Relaxed structures from a DFT study of the etch step CH3F(g) → CH3 (on 1 O) + F (on 1 Ti) (CH3F breaking its C-F bond) on bare tetragonal SrTiO3(001), TiO2-ended

They can include metastable forms and reference structures, such as a clean host or a free molecule. Learned potentials proposed many of the starting structures, and made any amorphous part.

A slab (CFH3O64Sr16Ti24), relaxed in r2SCAN+rVV10 with the first 40 atoms held:
109
Lattice="11.0046 0 0 0 11.0046 0 0 0 25" pbc="T T F"
O 1.368 1.44 6.019
O 4.113 1.425 6.011
O 6.871 1.44 6.019
O 9.615 1.425 6.011
O 1.376 4.192 6.007
O 4.133 4.176 6
O 6.878 4.192 6.007
O 9.636 4.176 6
O 1.368 6.943 6.019
O 4.113 6.928 6.011
O 6.871 6.943 6.019
O 9.615 6.928 6.011
O 1.376 9.694 6.007
O 4.133 9.679 6
O 6.878 9.694 6.007
O 9.636 9.679 6
Ti 2.747 2.672 6.094
Ti 8.249 2.672 6.094
Ti 5.495 5.42 6.092
Ti 10.997 5.42 6.092
Ti 2.747 8.175 6.094
Ti 8.249 8.175 6.094
Ti 5.495 10.922 6.092
Ti 10.997 10.922 6.092
Sr -0.001 2.709 7.84
Sr 5.502 2.709 7.84
Sr 2.739 5.46 7.839
Sr 8.241 5.46 7.839
Sr -0.001 8.211 7.84
Sr 5.502 8.211 7.84
Sr 2.739 10.963 7.839
Sr 8.241 10.963 7.839
O 5.492 0.015 7.94
O 10.994 0.015 7.94
O 2.755 2.787 7.94
O 8.258 2.787 7.94
O 5.492 5.518 7.94
O 10.994 5.518 7.94
O 2.755 8.29 7.94
O 8.258 8.29 7.94
O 1.492 1.287 9.884
O 7.001 1.287 9.874
O 4.25 1.527 9.897
O 9.748 1.533 9.899
Ti 2.746 2.671 9.924
Ti 8.246 2.67 9.892
O 1.251 4.043 9.9
O 6.755 4.04 9.893
O 4.006 4.284 9.915
O 9.504 4.283 9.914
Ti 5.48 5.423 9.89
Ti 10.981 5.423 9.892
O 1.496 6.791 9.881
O 7.002 6.792 9.874
O 4.248 7.035 9.891
O 9.751 7.036 9.89
Ti 2.747 8.171 9.893
Ti 8.248 8.175 9.89
O 1.251 9.541 9.894
O 6.756 9.54 9.889
O 4.004 9.784 9.914
O 9.505 9.787 9.909
Ti 5.478 10.926 9.89
Ti 10.985 10.927 9.892
O 5.544 0.016 11.845
O 5.538 5.539 11.843
O 2.75 8.255 11.85
O 8.256 8.256 11.849
O 0.012 0.014 11.851
Sr 5.461 2.732 11.95
O 2.753 2.751 11.857
O 8.238 2.752 11.856
O 0.01 5.533 11.85
Sr 8.22 5.479 11.946
Sr 5.477 8.236 11.939
Sr 10.98 8.235 11.941
Sr 8.223 10.984 11.943
Sr 10.985 2.732 11.95
Sr 2.719 5.467 11.954
Sr 2.721 10.995 11.958
Ti 8.176 2.742 13.698
O 4.198 4.136 13.738
Ti 5.43 5.503 13.683
Ti 10.92 5.504 13.692
Ti 2.674 8.243 13.693
Ti 8.174 8.245 13.694
Ti 5.43 10.992 13.685
Ti 10.922 10.989 13.694
O 1.411 1.387 13.78
O 4.18 1.354 13.756
O 6.918 1.391 13.827
O 9.668 1.364 13.784
Ti 2.645 2.742 13.762
O 1.425 4.132 13.769
O 6.933 4.134 13.811
O 9.686 4.123 13.77
O 1.418 6.887 13.793
O 4.169 6.873 13.787
O 6.925 6.892 13.793
O 9.67 6.871 13.789
O 1.434 9.638 13.787
O 4.19 9.621 13.767
O 6.942 9.636 13.786
O 9.689 9.621 13.774
H 5.022 2.722 15.666
F 3.003 2.761 15.924
C 4.313 2.811 16.485
H 4.393 3.768 16.994
H 4.377 1.979 17.181
